Relaxed structures from a DFT study of interstitial Si at the C core of the basal 30° Shockley partial in SiC (P63mc)

They can include metastable forms and reference structures, such as a clean host or a free molecule. Learned potentials proposed many of the starting structures, and made any amorphous part.

The defect in the dipole's cell (C448Si449, charge -1, net moment 1 μB), relaxed in r2SCAN:
897
Lattice="19.1785 -20.1684 -0.681 18.2296 20.1684 0.7312 0 0 12.3107" pbc="T T T"
C 20.719 -0.325 0.029
Si 17.098 0.279 0.084
C 17.258 -17.964 0.19
Si 20.814 -17.333 0.183
C 20.863 -15.443 0.239
C 19.085 -2.859 0.226
C 24.449 -2.8 0.201
Si 20.838 -2.212 0.172
Si 26.221 -2.135 0.203
C 15.538 -15.442 0.294
Si 19.094 -14.814 0.261
C 19.127 -12.921 0.302
C 24.471 -12.907 0.293
Si 15.576 -12.297 0.348
Si 20.909 -12.291 0.292
Si 26.259 -12.283 0.321
C 20.928 -10.403 0.31
Si 17.371 -9.788 0.331
Si 22.709 -9.759 0.319
C 17.377 -7.902 0.327
C 22.715 -7.861 0.321
Si 20.929 -7.252 0.306
C 20.919 -5.365 0.276
Si 19.129 -4.749 0.286
Si 24.487 -4.695 0.289
Si 13.742 0.276 0.327
C 13.795 -12.909 0.389
C 15.591 -10.417 0.361
C 26.274 -10.384 0.355
Si 12.035 -9.774 0.423
Si 28.061 -9.757 0.409
C 12.04 -7.895 0.432
C 28.068 -7.848 0.45
Si 15.598 -7.288 0.362
Si 26.289 -7.204 0.378
C 15.596 -5.415 0.365
C 26.292 -5.295 0.356
Si 13.82 -4.802 0.441
Si 15.541 -2.282 0.389
C 10.253 -10.383 0.466
Si 10.27 -7.26 0.488
C 10.282 -5.383 0.527
Si 29.904 -4.701 0.531
C 13.805 -2.939 0.467
C 15.443 -0.42 0.495
C 31.68 -5.357 0.579
Si 8.52 -4.736 0.578
C 8.547 -2.847 0.642
C 29.948 -2.803 0.6
Si 10.326 -2.226 0.618
C 3.242 -2.837 0.68
Si 5.026 -2.203 0.683
Si 31.76 -2.196 0.685
C 10.388 -0.334 0.724
C 5.086 -0.308 0.755
C 31.88 -0.301 0.836
Si 3.329 0.319 0.773
Si 8.644 0.305 0.766
Si 35.42 0.314 0.838
Si 30.143 0.343 0.912
C 3.401 2.21 0.851
C 8.75 2.197 0.891
Si 6.981 2.834 0.882
C 7.033 4.728 0.941
Si 5.259 5.362 0.934
C 14.082 2.125 0.98
C 30.195 2.241 1.029
Si 12.339 2.798 0.971
Si 33.729 2.839 0.964
C 12.403 4.687 1.041
Si 10.627 5.335 1.002
C 10.652 7.238 1.044
Si 28.472 2.974 1.145
Si 32.005 5.371 1.082
Si 12.448 7.837 1.105
C 28.48 4.83 1.171
Si 16.02 5.265 1.181
Si 26.699 5.426 1.242
C 16.022 7.188 1.18
C 26.699 7.305 1.24
Si 17.801 7.841 1.239
Si 28.479 7.912 1.194
C 12.454 9.743 1.151
Si 14.241 10.37 1.205
C 14.254 12.276 1.249
Si 12.476 12.915 1.215
C 24.991 2.254 1.312
C 17.827 4.682 1.275
C 23.169 4.753 1.306
Si 21.386 5.364 1.307
C 21.374 7.259 1.278
Si 23.144 7.9 1.274
C 17.806 9.739 1.252
C 23.148 9.783 1.27
Si 19.588 10.385 1.274
Si 24.928 10.417 1.251
C 19.606 12.283 1.298
C 24.942 12.304 1.266
Si 17.83 12.903 1.293
Si 23.17 12.923 1.294
C 17.861 14.796 1.335
C 23.196 14.808 1.334
Si 16.09 15.429 1.327
Si 25.079 0.354 1.44
C 19.673 2.192 1.393
Si 17.858 2.787 1.358
Si 23.211 2.863 1.36
Si 21.428 15.437 1.353
C 16.141 17.326 1.396
Si 17.932 17.958 1.419
C 23.356 -0.3 1.533
C 18.002 19.854 1.498
C 18.089 -0.367 1.625
Si 19.817 0.295 1.552
C 19.916 -17.963 1.711
Si 18.153 -17.335 1.736
C 21.755 -2.832 1.729
Si 23.518 -2.183 1.707
C 18.198 -15.447 1.795
Si 16.432 -14.813 1.833
Si 21.762 -14.809 1.786
C 21.797 -12.913 1.826
Si 18.241 -12.3 1.849
Si 23.583 -12.282 1.835
C 20.047 -7.889 1.848
C 18.262 -5.404 1.842
C 23.599 -5.335 1.832
Si 21.801 -4.726 1.805
C 27.218 -2.719 1.819
Si 18.188 -2.252 1.765
C 16.46 -12.922 1.875
Si 12.915 -12.277 1.941
C 18.26 -10.417 1.864
C 23.601 -10.388 1.859
Si 14.704 -9.788 1.909
Si 20.039 -9.779 1.852
Si 25.385 -9.747 1.89
C 14.71 -7.907 1.91
C 25.392 -7.839 1.906
Si 18.266 -7.281 1.86
Si 23.605 -7.228 1.863
Si 16.48 -4.802 1.895
Si 27.201 -4.652 1.9
C 16.457 -2.936 1.886
C 13.043 -0.419 1.929
C 12.924 -10.402 1.951
Si 9.366 -9.756 2.015
C 9.376 -7.874 2.029
Si 12.932 -7.286 1.966
Si 28.969 -7.222 2.007
C 12.936 -5.419 1.99
C 28.985 -5.317 2.038
Si 12.97 -2.284 2.03
Si 7.606 -7.245 2.073
C 7.627 -5.364 2.113
Si 11.175 -4.761 2.065
Si 5.862 -4.728 2.147
Si 32.589 -4.73 2.144
C 11.191 -2.876 2.127
Si 29.059 -2.16 2.142
C 5.898 -2.837 2.208
C 32.639 -2.832 2.221
Si 2.367 -2.206 2.229
Si 7.68 -2.208 2.199
Si 14.791 0.078 2.221
Si 34.438 -2.209 2.262
C 2.432 -0.311 2.3
C 7.734 -0.315 2.28
Si 0.671 0.315 2.316
Si 5.987 0.318 2.307
Si 11.36 0.27 2.291
Si 27.639 0.552 2.35
C 34.519 -0.313 2.365
Si 32.761 0.324 2.402
C 6.072 2.209 2.401
Si 4.305 2.838 2.404
C 29.277 -0.294 2.457
C 11.476 2.155 2.494
C 32.836 2.214 2.498
Si 9.687 2.803 2.462
C 4.356 4.73 2.461
C 9.726 4.701 2.52
Si 7.947 5.348 2.498
C 7.973 7.253 2.539
Si 31.084 2.859 2.571
C 31.113 4.747 2.625
Si 13.341 5.265 2.613
C 13.346 7.19 2.644
Si 9.766 7.864 2.586
C 9.773 9.766 2.631
C 27.614 2.372 2.707
Si 15.13 2.594 2.716
C 15.123 4.582 2.686
Si 29.358 5.421 2.704
C 29.366 7.298 2.723
Si 15.128 7.822 2.709
C 15.133 9.728 2.745
Si 11.562 10.386 2.687
C 11.57 12.296 2.736
Si 25.844 2.921 2.823
C 25.817 4.795 2.797
Si 18.715 5.327 2.813
Si 24.041 5.399 2.832
C 18.704 7.228 2.785
C 24.035 7.287 2.812
Si 20.478 7.872 2.81
Si 25.809 7.914 2.785
C 20.48 9.762 2.812
C 25.814 9.792 2.782
Si 16.915 10.37 2.788
Si 22.259 10.406 2.812
C 16.932 12.273 2.822
C 22.276 12.298 2.831
Si 15.155 12.901 2.802
Si 20.501 12.912 2.842
C 15.185 14.797 2.847
C 17.003 2.121 2.906
C 22.346 2.225 2.916
Si 20.554 2.831 2.92
C 20.507 4.722 2.851
C 20.531 14.802 2.882
Si 18.762 15.43 2.887
C 18.81 17.326 2.948
C 26.063 -0.245 2.994
C 20.733 -0.327 3.111
Si 22.463 0.33 3.052
Si 17.262 0.232 3.199
C 17.258 -17.964 3.266
Si 20.814 -17.333 3.26
C 20.863 -15.443 3.317
Si 19.093 -14.815 3.339
C 19.096 -2.868 3.311
C 24.465 -2.787 3.277
Si 20.846 -2.213 3.253
Si 26.248 -2.115 3.286
C 15.538 -15.441 3.371
C 19.127 -12.922 3.38
C 24.473 -12.908 3.371
Si 15.576 -12.298 3.426
Si 20.909 -12.293 3.37
Si 26.262 -12.286 3.398
C 15.591 -10.419 3.439
C 20.929 -10.406 3.389
C 26.275 -10.386 3.432
Si 17.372 -9.792 3.41
Si 22.71 -9.761 3.397
C 17.38 -7.908 3.406
C 22.717 -7.864 3.399
Si 15.599 -7.297 3.445
Si 20.932 -7.256 3.384
C 20.924 -5.369 3.356
C 26.295 -5.295 3.432
Si 19.135 -4.76 3.367
Si 24.493 -4.688 3.366
C 13.796 -12.91 3.466
C 10.253 -10.382 3.544
Si 12.035 -9.773 3.502
Si 28.061 -9.758 3.485
C 12.042 -7.895 3.512
C 28.068 -7.849 3.526
Si 26.289 -7.205 3.454
C 15.601 -5.431 3.452
Si 13.822 -4.802 3.522
Si 15.595 -2.389 3.476
Si 10.27 -7.262 3.564
C 10.282 -5.388 3.601
Si 29.902 -4.702 3.613
C 13.822 -2.942 3.554
C 15.65 -0.57 3.562
C 31.68 -5.357 3.657
Si 8.522 -4.736 3.654
C 8.548 -2.848 3.716
C 29.944 -2.805 3.69
Si 10.332 -2.224 3.694
C 3.242 -2.837 3.757
Si 5.027 -2.204 3.76
Si 31.755 -2.192 3.769
C 5.088 -0.309 3.832
C 10.383 -0.338 3.778
Si 8.652 0.302 3.826
C 31.86 -0.298 3.933
Si 3.33 0.318 3.85
Si 35.422 0.314 3.914
C 3.401 2.209 3.928
Si 30.103 0.351 4.007
C 8.758 2.193 3.967
Si 6.989 2.831 3.958
Si 33.729 2.84 4.041
C 7.037 4.724 4.019
Si 5.261 5.36 4.011
C 30.197 2.239 4.113
Si 12.446 2.711 4.105
C 12.445 4.638 4.13
Si 10.654 5.305 4.081
C 10.664 7.22 4.122
Si 28.467 2.93 4.232
Si 16.029 5.271 4.248
Si 32.006 5.37 4.159
Si 12.453 7.833 4.179
C 12.455 9.74 4.226
C 14.277 2.086 4.321
C 28.475 4.805 4.252
Si 26.7 5.421 4.32
C 16.025 7.191 4.252
C 26.7 7.302 4.318
Si 17.803 7.841 4.313
Si 28.478 7.914 4.271
C 17.807 9.74 4.329
C 23.148 9.783 4.347
Si 14.242 10.368 4.28
Si 24.928 10.417 4.328
C 14.254 12.275 4.325
C 24.942 12.304 4.344
Si 12.475 12.915 4.292
C 24.992 2.264 4.387
Si 17.885 2.797 4.436
Si 23.212 2.865 4.435
C 17.834 4.688 4.351
C 23.168 4.754 4.383
Si 21.385 5.364 4.383
C 21.373 7.259 4.354
Si 23.144 7.9 4.35
Si 19.589 10.385 4.351
C 19.606 12.283 4.375
Si 17.83 12.902 4.37
Si 23.17 12.923 4.372
C 17.862 14.795 4.412
C 23.197 14.808 4.411
Si 16.09 15.428 4.404
Si 21.429 15.437 4.43
Si 25.122 0.372 4.503
C 19.694 2.194 4.477
C 16.141 17.325 4.472
Si 17.932 17.958 4.495
C 23.38 -0.29 4.598
Si 19.863 0.3 4.648
C 18.003 19.854 4.573
C 18.163 -0.368 4.739
C 19.915 -17.963 4.788
Si 18.152 -17.336 4.814
C 21.763 -2.829 4.808
Si 23.526 -2.175 4.781
Si 14.497 0.195 4.825
C 18.197 -15.447 4.873
Si 16.431 -14.813 4.911
Si 21.763 -14.81 4.864
C 21.798 -12.914 4.904
Si 18.241 -12.301 4.928
Si 23.583 -12.283 4.912
C 18.26 -10.418 4.943
C 23.601 -10.388 4.937
Si 20.04 -9.781 4.93
C 20.05 -7.892 4.927
Si 18.27 -7.286 4.939
Si 23.606 -7.228 4.94
C 18.27 -5.412 4.924
C 23.601 -5.335 4.908
Si 21.805 -4.724 4.884
C 27.208 -2.728 4.901
Si 18.209 -2.258 4.857
C 16.459 -12.923 4.954
Si 12.915 -12.278 5.018
C 12.924 -10.403 5.029
Si 14.703 -9.789 4.989
Si 25.385 -9.747 4.967
C 14.708 -7.91 4.992
C 25.393 -7.839 4.984
Si 12.933 -7.282 5.046
Si 16.489 -4.819 4.986
Si 27.199 -4.655 4.979
C 16.485 -2.964 4.985
Si 9.366 -9.755 5.094
C 9.377 -7.873 5.108
Si 28.968 -7.224 5.084
C 12.936 -5.413 5.074
C 28.982 -5.321 5.116
Si 11.167 -4.766 5.141
Si 12.934 -2.27 5.117
C 12.922 -0.492 5.132
Si 7.607 -7.245 5.15
C 7.628 -5.364 5.19
Si 5.863 -4.728 5.224
Si 32.591 -4.731 5.221
C 11.169 -2.9 5.204
Si 29.03 -2.148 5.221
C 5.899 -2.837 5.285
C 32.644 -2.834 5.297
Si 2.366 -2.206 5.306
Si 7.683 -2.21 5.273
Si 34.441 -2.209 5.338
Si 11.341 0.247 5.339
C 2.43 -0.311 5.376
C 7.742 -0.317 5.351
C 34.528 -0.313 5.439
Si 0.669 0.315 5.394
Si 5.991 0.316 5.381
C 29.164 -0.263 5.518
Si 32.774 0.325 5.471
C 6.072 2.208 5.475
Si 4.305 2.837 5.479
Si 9.694 2.799 5.534
C 4.356 4.729 5.537
C 11.471 2.14 5.577
C 32.84 2.215 5.575
Si 31.088 2.861 5.645
C 9.731 4.697 5.596
Si 7.951 5.347 5.573
C 7.976 7.252 5.616
C 31.114 4.749 5.702
Si 13.348 5.285 5.693
C 13.347 7.202 5.723
Si 9.769 7.86 5.66
C 9.775 9.765 5.706
C 27.584 2.376 5.781
Si 15.191 2.779 5.837
C 15.151 4.673 5.793
Si 29.36 5.423 5.773
C 29.366 7.299 5.798
Si 15.132 7.828 5.785
C 15.134 9.732 5.821
Si 11.562 10.387 5.762
C 11.57 12.296 5.812
Si 25.829 2.932 5.899
C 20.509 4.726 5.931
C 25.81 4.802 5.876
Si 18.717 5.335 5.893
Si 24.037 5.403 5.91
C 18.704 7.234 5.863
C 24.033 7.289 5.89
Si 20.479 7.874 5.888
Si 25.809 7.914 5.862
C 20.481 9.763 5.889
C 25.814 9.792 5.859
Si 16.917 10.372 5.865
Si 22.26 10.406 5.889
C 16.933 12.274 5.899
C 22.276 12.298 5.908
Si 15.156 12.901 5.878
Si 20.502 12.913 5.919
C 15.186 14.796 5.924
C 17.012 2.17 5.983
C 22.353 2.228 5.998
Si 20.561 2.836 6.004
C 20.531 14.803 5.959
Si 18.761 15.431 5.964
C 18.809 17.327 6.026
C 25.956 -0.283 6.054
Si 22.482 0.333 6.132
Si 27.594 0.558 6.146
C 20.754 -0.322 6.205
Si 17.21 0.275 6.215
C 17.258 -17.964 6.345
Si 20.813 -17.333 6.337
Si 20.856 -2.21 6.337
C 15.522 -0.412 6.29
C 15.538 -15.442 6.45
C 20.862 -15.443 6.394
Si 19.093 -14.814 6.416
C 24.472 -12.907 6.448
Si 20.909 -12.292 6.448
C 20.926 -5.367 6.434
Si 19.138 -4.754 6.448
Si 24.487 -4.694 6.446
C 19.107 -2.863 6.398
C 24.449 -2.799 6.359
Si 26.221 -2.135 6.36
C 13.795 -12.91 6.544
C 19.127 -12.922 6.458
Si 15.575 -12.298 6.504
Si 26.261 -12.283 6.473
C 15.591 -10.418 6.519
C 20.929 -10.404 6.468
C 26.274 -10.384 6.508
Si 17.371 -9.79 6.488
Si 22.71 -9.76 6.474
C 17.377 -7.905 6.485
C 22.717 -7.862 6.477
Si 15.595 -7.294 6.525
Si 20.932 -7.254 6.462
Si 26.289 -7.204 6.533
C 15.593 -5.428 6.531
C 26.293 -5.295 6.512
Si 15.561 -2.285 6.48
C 10.253 -10.383 6.622
Si 12.035 -9.773 6.58
Si 28.061 -9.757 6.561
C 12.04 -7.895 6.59
C 28.068 -7.848 6.604
Si 10.269 -7.261 6.645
Si 13.822 -4.781 6.606
C 13.813 -2.912 6.644
C 10.281 -5.387 6.684
C 31.68 -5.356 6.733
Si 8.52 -4.736 6.732
Si 29.904 -4.7 6.686
C 3.241 -2.837 6.835
C 8.543 -2.849 6.797
C 29.948 -2.803 6.755
Si 5.026 -2.204 6.836
Si 10.324 -2.226 6.761
Si 31.76 -2.196 6.84
C 5.085 -0.309 6.905
C 10.373 -0.339 6.855
Si 3.328 0.319 6.926
Si 8.642 0.303 6.905
C 31.88 -0.301 6.992
Si 35.42 0.314 6.993
C 3.399 2.21 7.004
C 8.748 2.195 7.038
Si 6.981 2.833 7.031
Si 30.143 0.343 7.067
Si 33.729 2.839 7.12
C 7.034 4.726 7.094
Si 5.259 5.362 7.087
C 30.195 2.241 7.185
Si 12.424 2.734 7.158
C 12.438 4.655 7.203
Si 10.648 5.315 7.156
Si 32.005 5.37 7.237
C 10.662 7.227 7.2
C 14.274 2.146 7.34
Si 28.472 2.974 7.301
C 28.479 4.83 7.326
Si 16.042 5.32 7.343
C 16.031 7.221 7.338
Si 12.451 7.843 7.256
Si 28.478 7.912 7.349
C 12.455 9.746 7.303
C 17.836 4.705 7.435
Si 26.698 5.426 7.398
C 21.373 7.261 7.433
C 26.698 7.305 7.396
Si 17.81 7.854 7.394
Si 23.144 7.901 7.429
C 17.811 9.748 7.407
C 23.149 9.784 7.425
Si 14.242 10.372 7.358
Si 19.591 10.39 7.429
Si 24.928 10.417 7.406
C 14.255 12.277 7.403
C 24.942 12.304 7.421
Si 12.476 12.916 7.369
Si 17.831 12.904 7.448
Si 23.17 12.923 7.449
C 24.992 2.255 7.47
Si 17.882 2.813 7.519
Si 23.212 2.865 7.519
C 23.169 4.754 7.463
Si 21.386 5.366 7.464
C 19.608 12.286 7.453
C 17.862 14.796 7.49
C 23.196 14.808 7.488
Si 16.09 15.429 7.482
Si 21.428 15.437 7.507
Si 14.491 0.257 7.599
Si 25.083 0.355 7.602
C 19.687 2.203 7.557
C 16.141 17.326 7.551
Si 17.932 17.958 7.574
C 23.361 -0.298 7.702
Si 19.824 0.307 7.716
C 18.003 19.854 7.653
C 18.094 -0.339 7.788
C 19.916 -17.963 7.866
Si 18.153 -17.335 7.892
Si 21.761 -14.809 7.941
C 21.76 -2.829 7.894
Si 18.188 -2.229 7.92
Si 23.522 -2.181 7.868
C 18.198 -15.447 7.95
Si 16.432 -14.813 7.989
C 16.46 -12.922 8.031
C 21.797 -12.912 7.982
Si 18.241 -12.299 8.005
Si 23.582 -12.281 7.989
C 18.259 -10.415 8.021
C 23.601 -10.387 8.015
Si 20.038 -9.776 8.007
Si 25.385 -9.746 8.044
C 20.044 -7.884 8.003
Si 18.262 -7.273 8.015
Si 23.605 -7.227 8.019
C 18.256 -5.392 7.999
C 23.6 -5.334 7.99
Si 16.475 -4.773 8.043
Si 21.803 -4.723 7.965
C 16.45 -2.893 8.019
C 27.218 -2.718 7.976
Si 12.915 -12.277 8.096
C 12.924 -10.403 8.106
Si 14.703 -9.786 8.067
C 14.707 -7.906 8.071
C 25.392 -7.838 8.062
Si 12.93 -7.28 8.122
C 12.934 -5.409 8.149
Si 27.201 -4.651 8.056
Si 9.365 -9.756 8.171
C 9.375 -7.874 8.185
Si 7.605 -7.245 8.228
Si 28.969 -7.221 8.161
C 28.984 -5.316 8.193
Si 11.173 -4.754 8.216
Si 12.95 -2.242 8.211
C 7.625 -5.364 8.268
Si 5.86 -4.729 8.302
Si 32.589 -4.729 8.299
C 11.181 -2.867 8.279
Si 7.674 -2.209 8.349
Si 29.06 -2.16 8.298
C 5.894 -2.837 8.363
C 32.639 -2.831 8.376
Si 2.368 -2.206 8.384
Si 34.438 -2.209 8.417
C 12.968 -0.36 8.387
C 7.724 -0.315 8.426
Si 11.268 0.289 8.398
C 2.433 -0.31 8.454
C 34.52 -0.313 8.52
Si 0.672 0.315 8.471
Si 5.979 0.319 8.457
Si 27.641 0.553 8.508
C 29.278 -0.294 8.612
Si 32.761 0.324 8.558
C 6.065 2.211 8.55
C 11.433 2.172 8.633
Si 4.301 2.84 8.556
Si 9.662 2.819 8.6
C 4.354 4.731 8.614
Si 7.94 5.356 8.648
C 32.836 2.214 8.653
Si 31.084 2.859 8.726
C 9.717 4.713 8.671
C 7.971 7.258 8.693
Si 9.764 7.868 8.736
C 31.113 4.747 8.781
Si 13.337 5.305 8.768
C 13.344 7.215 8.8
C 9.773 9.77 8.782
Si 11.562 10.39 8.84
C 27.615 2.373 8.864
Si 15.153 2.801 8.883
C 15.139 4.693 8.863
Si 29.358 5.421 8.859
C 18.706 7.239 8.944
C 29.366 7.298 8.879
Si 15.131 7.842 8.868
Si 25.809 7.915 8.94
C 15.134 9.741 8.901
C 25.814 9.792 8.937
Si 16.918 10.376 8.944
C 11.571 12.298 8.89
Si 25.844 2.922 8.98
C 20.508 4.728 9.011
C 25.817 4.796 8.953
Si 18.719 5.341 8.976
Si 24.041 5.401 8.989
C 24.034 7.288 8.968
Si 20.48 7.876 8.968
C 20.482 9.766 8.968
Si 22.261 10.408 8.968
C 16.933 12.277 8.977
C 22.277 12.299 8.986
Si 15.155 12.902 8.957
Si 20.502 12.914 8.998
C 15.185 14.798 9.002
C 20.532 14.803 9.037
Si 18.762 15.431 9.042
C 16.977 2.191 9.06
C 22.343 2.228 9.077
Si 20.553 2.837 9.084
C 18.81 17.327 9.103
C 26.066 -0.244 9.154
Si 22.451 0.332 9.216
C 15.454 -0.38 9.276
C 20.711 -0.319 9.28
Si 17.14 0.296 9.287
C 17.258 -17.964 9.422
Si 20.814 -17.333 9.416
C 24.467 -2.786 9.436
Si 20.836 -2.206 9.413
Si 26.25 -2.115 9.444
C 15.539 -15.441 9.526
C 20.863 -15.442 9.472
Si 19.093 -14.814 9.494
C 19.127 -12.921 9.536
C 24.47 -12.905 9.526
Si 20.909 -12.29 9.526
C 20.928 -10.402 9.545
Si 20.928 -7.25 9.539
C 20.917 -5.362 9.512
Si 19.127 -4.742 9.523
Si 24.493 -4.687 9.523
C 19.082 -2.849 9.47
Si 15.54 -2.238 9.537
C 13.796 -12.909 9.621
Si 15.576 -12.297 9.581
Si 26.258 -12.28 9.551
C 15.592 -10.417 9.595
C 26.274 -10.382 9.586
Si 17.37 -9.786 9.565
Si 22.708 -9.759 9.552
Si 28.061 -9.755 9.639
C 17.375 -7.899 9.561
C 22.713 -7.861 9.555
Si 15.597 -7.28 9.599
Si 26.289 -7.204 9.609
C 15.595 -5.403 9.6
C 26.295 -5.294 9.588
C 10.252 -10.382 9.699
Si 12.034 -9.773 9.656
C 12.039 -7.894 9.665
C 28.068 -7.846 9.681
Si 10.268 -7.259 9.719
Si 13.82 -4.784 9.675
C 13.807 -2.914 9.712
C 10.279 -5.381 9.756
C 31.68 -5.356 9.812
Si 8.516 -4.737 9.808
Si 29.902 -4.702 9.769
C 29.944 -2.805 9.845
Si 10.31 -2.226 9.837
C 3.242 -2.837 9.914
C 8.538 -2.849 9.871
Si 5.026 -2.203 9.915
Si 31.755 -2.192 9.925
C 10.337 -0.334 9.916
Si 13.892 0.269 9.944
C 5.088 -0.308 9.988
Si 3.329 0.319 10.006
Si 8.611 0.31 9.976
C 31.861 -0.298 10.088
Si 35.422 0.314 10.069
C 3.4 2.21 10.083
C 8.733 2.202 10.111
Si 6.97 2.839 10.107
Si 30.103 0.351 10.163
Si 12.353 2.797 10.213
Si 33.729 2.84 10.196
C 7.028 4.731 10.171
Si 10.626 5.337 10.232
Si 5.256 5.364 10.165
C 14.141 2.14 10.303
C 30.198 2.239 10.269
C 12.407 4.689 10.275
Si 32.006 5.371 10.314
C 10.653 7.24 10.278
Si 12.447 7.847 10.335
Si 28.468 2.93 10.388
C 28.475 4.806 10.408
Si 16.034 5.319 10.418
C 16.028 7.221 10.416
Si 28.478 7.914 10.427
C 12.454 9.749 10.382
Si 14.241 10.374 10.438
Si 12.475 12.916 10.448
C 24.991 2.264 10.543
C 17.829 4.703 10.513
C 23.169 4.755 10.54
Si 21.386 5.366 10.542
Si 26.701 5.421 10.476
C 21.373 7.261 10.511
C 26.7 7.302 10.473
Si 17.808 7.854 10.473
Si 23.144 7.901 10.507
C 17.81 9.748 10.486
C 23.149 9.784 10.502
Si 19.591 10.39 10.507
Si 24.928 10.417 10.484
C 14.254 12.278 10.482
C 19.608 12.286 10.531
C 24.942 12.304 10.499
Si 17.831 12.904 10.526
Si 23.17 12.923 10.527
C 19.669 2.203 10.635
Si 17.861 2.809 10.597
Si 23.211 2.865 10.593
C 17.862 14.796 10.568
C 23.196 14.809 10.567
Si 16.09 15.429 10.56
Si 21.428 15.438 10.586
C 16.141 17.326 10.628
Si 25.118 0.371 10.659
Si 17.932 17.958 10.651
C 18.004 19.854 10.729
C 23.374 -0.29 10.754
Si 19.785 0.307 10.795
C 19.915 -17.963 10.944
Si 23.522 -2.175 10.937
C 18.033 -0.338 10.869
Si 18.152 -17.335 10.97
C 18.197 -15.447 11.028
Si 21.762 -14.809 11.019
Si 21.802 -4.722 11.038
C 21.758 -2.828 10.963
Si 18.168 -2.223 10.999
Si 16.431 -14.813 11.067
C 16.46 -12.923 11.109
C 21.797 -12.912 11.059
Si 18.241 -12.299 11.082
Si 23.582 -12.281 11.068
C 18.259 -10.415 11.097
C 23.601 -10.387 11.092
Si 14.704 -9.785 11.142
Si 20.036 -9.774 11.085
Si 25.385 -9.745 11.123
C 14.708 -7.903 11.143
C 20.04 -7.881 11.081
C 25.392 -7.837 11.139
Si 18.257 -7.267 11.092
Si 23.604 -7.227 11.095
C 18.245 -5.381 11.075
C 23.599 -5.334 11.063
Si 16.462 -4.752 11.123
Si 27.199 -4.655 11.134
C 16.417 -2.849 11.105
C 27.21 -2.729 11.057
Si 12.916 -12.276 11.173
C 12.925 -10.401 11.183
Si 9.366 -9.755 11.249
Si 12.93 -7.283 11.197
Si 28.968 -7.223 11.24
C 12.931 -5.412 11.22
C 9.376 -7.872 11.263
Si 7.606 -7.245 11.306
C 7.627 -5.363 11.347
C 28.982 -5.321 11.272
Si 11.165 -4.764 11.294
Si 12.936 -2.303 11.27
C 12.879 -0.423 11.268
Si 5.861 -4.728 11.381
Si 32.591 -4.731 11.376
C 11.167 -2.881 11.354
C 5.897 -2.836 11.442
Si 7.679 -2.208 11.432
Si 29.031 -2.148 11.377
C 32.644 -2.834 11.452
Si 2.367 -2.206 11.462
Si 34.441 -2.209 11.494
C 2.431 -0.31 11.533
C 7.739 -0.313 11.516
Si 0.67 0.315 11.55
Si 5.986 0.319 11.542
Si 11.196 0.284 11.468
C 34.528 -0.313 11.595
Si 32.774 0.325 11.626
C 6.07 2.211 11.633
Si 4.303 2.839 11.637
C 29.164 -0.263 11.673
C 11.407 2.168 11.696
C 32.84 2.215 11.731
Si 9.644 2.822 11.679
C 4.355 4.731 11.693
C 9.711 4.716 11.749
Si 7.935 5.357 11.728
Si 31.088 2.861 11.8
Si 13.326 5.3 11.842
C 7.968 7.259 11.771
Si 9.76 7.873 11.816
C 27.585 2.375 11.936
Si 15.102 2.75 11.894
C 15.121 4.656 11.911
C 31.115 4.749 11.857
Si 29.36 5.424 11.929
C 13.341 7.21 11.875
Si 15.128 7.833 11.948
C 9.772 9.772 11.862
Si 11.561 10.389 11.921
C 25.811 4.802 12.032
C 18.704 7.233 12.022
C 24.034 7.289 12.045
C 29.367 7.3 11.953
Si 20.479 7.874 12.046
Si 25.809 7.915 12.017
C 15.133 9.735 11.98
C 20.481 9.764 12.045
C 25.815 9.793 12.014
Si 16.916 10.373 12.022
Si 22.26 10.406 12.046
C 11.57 12.297 11.969
Si 15.155 12.902 12.035
C 16.938 2.165 12.128
Si 25.829 2.932 12.053
C 20.507 4.724 12.087
Si 18.715 5.333 12.053
Si 24.038 5.404 12.066
C 16.933 12.275 12.055
C 22.276 12.298 12.064
Si 20.501 12.913 12.076
C 15.186 14.796 12.08
C 20.531 14.803 12.115
Si 18.761 15.431 12.121
C 25.956 -0.284 12.206
C 22.345 2.226 12.151
Si 20.552 2.833 12.158
C 18.809 17.327 12.182
Si 22.461 0.331 12.276
Si 27.594 0.557 12.299
